Relaxed surfaces of La5Nb2O12 (C2/m)

Miller indices refer to the conventional cell with roughly a = 13.0 Å, b = 6.2 Å, c = 7.9 Å, beta = 107.6°. A slab's termination, or an adsorbate's site, needn't be the most stable one. Unless it was free, the lattice is the bulk crystal's, which may come from another functional.

A (11-2) slab with H added as an adsorbate (HLa30Nb12O72, net moment 1 μB), relaxed in HSE06+D4 with the first 58 atoms held:
115
Lattice="12.5435 0 0 -0.2198 14.3312 0 0 0 24.6907" pbc="T T F"
O 5.599 3.855 6.722
O 5.49 11.02 6.722
O 6.498 1.199 6.942
O 8.384 4.508 6.922
O 6.388 8.365 6.942
O 8.274 11.673 6.922
O 2.11 1.016 7.141
O 2 8.182 7.141
O 0.063 4.789 7.181
O -0.047 11.954 7.181
Nb 7.304 2.95 7.291
Nb 7.195 10.116 7.291
O 8.997 1.94 7.476
O 8.887 9.106 7.476
La 4.286 0.445 7.737
La 4.176 7.611 7.737
La 1.737 3.266 7.759
La 1.628 10.432 7.759
La 10.572 3.796 7.894
La 8.148 6.86 7.883
La 0.038 7.021 7.896
La 10.463 10.961 7.894
La 8.038 14.026 7.883
La -0.072 14.186 7.896
O 3.294 5.276 8.175
O 3.184 12.442 8.175
Nb 5.025 4.294 8.53
Nb 4.915 11.46 8.53
O 12.368 2.237 8.627
O 10.339 6.107 8.586
O 12.258 9.402 8.627
O 10.229 13.273 8.586
O 4.045 2.562 8.709
O 5.98 5.994 8.655
O 3.935 9.728 8.709
O 5.87 13.16 8.655
O 6.822 3.262 9.102
O 6.712 10.428 9.102
O 1.048 6.493 9.876
O 0.938 13.658 9.876
O 1.95 3.765 10.241
O 3.867 7.16 10.224
O 1.841 10.93 10.241
O 3.757 14.325 10.224
O 8.228 0.233 10.265
O 10.141 3.584 10.276
Nb 2.785 5.533 10.324
O 8.118 7.398 10.265
O 10.031 10.75 10.276
Nb 2.675 12.698 10.324
O 4.612 4.484 10.585
O 4.502 11.649 10.585
La 12.345 2.841 10.997
La 9.898 5.879 11.009
La 12.235 10.007 10.997
La 9.788 13.044 11.009
La 8.067 2.543 11.095
La 7.957 9.709 11.095
La 3.819 2.282 11.17
La 6.113 6.326 11.175
La 3.702 9.413 11.197
La 6.01 13.539 11.191
O 11.603 0.544 11.565
O 11.477 7.73 11.599
Nb 0.859 6.633 11.834
Nb 0.681 13.839 11.834
O 6.005 1.475 11.927
O 5.887 8.621 11.903
O 7.822 12.04 11.914
O 1.719 1.283 11.964
O 7.947 4.88 11.964
O 12.244 5.062 12.029
O 1.616 8.433 12.017
O 12.108 12.204 11.984
O 2.59 5.679 12.331
O 2.39 12.88 12.342
O 9.405 1.75 12.984
O 9.267 8.971 13.005
O 12.121 2.491 13.43
O 12.016 9.664 13.444
O 10.092 6.265 13.478
O 3.707 9.99 13.546
O 9.964 13.392 13.484
Nb 10.966 0.87 13.563
O 3.809 2.825 13.552
O 5.738 6.108 13.603
Nb 11.128 7.906 13.601
O 5.602 13.284 13.567
O 0.032 14.161 13.877
O 0.204 6.983 14.027
La 5.579 1.259 14.25
La 5.466 8.388 14.249
La 7.819 12.58 14.235
La 3.486 5.166 14.323
La 7.95 5.39 14.262
La 3.387 12.377 14.291
La 1.86 1.764 14.357
La 11.895 4.584 14.399
La 1.802 8.993 14.401
O 7.089 10.27 14.427
La 11.792 11.853 14.366
O 7.197 3.117 14.715
Nb 8.718 9.321 14.759
O 3.557 0.265 14.958
O 1.51 4.02 15.002
O 3.443 7.434 14.971
O 1.404 11.24 14.988
O 7.785 0.539 15.12
O 9.696 3.873 15.107
O 7.679 7.785 15.22
O 9.518 11.008 15.204
Nb 8.745 2.188 15.287
O 10.417 8.367 15.276
O 10.521 1.21 15.352
H 8.47 2.356 17.049
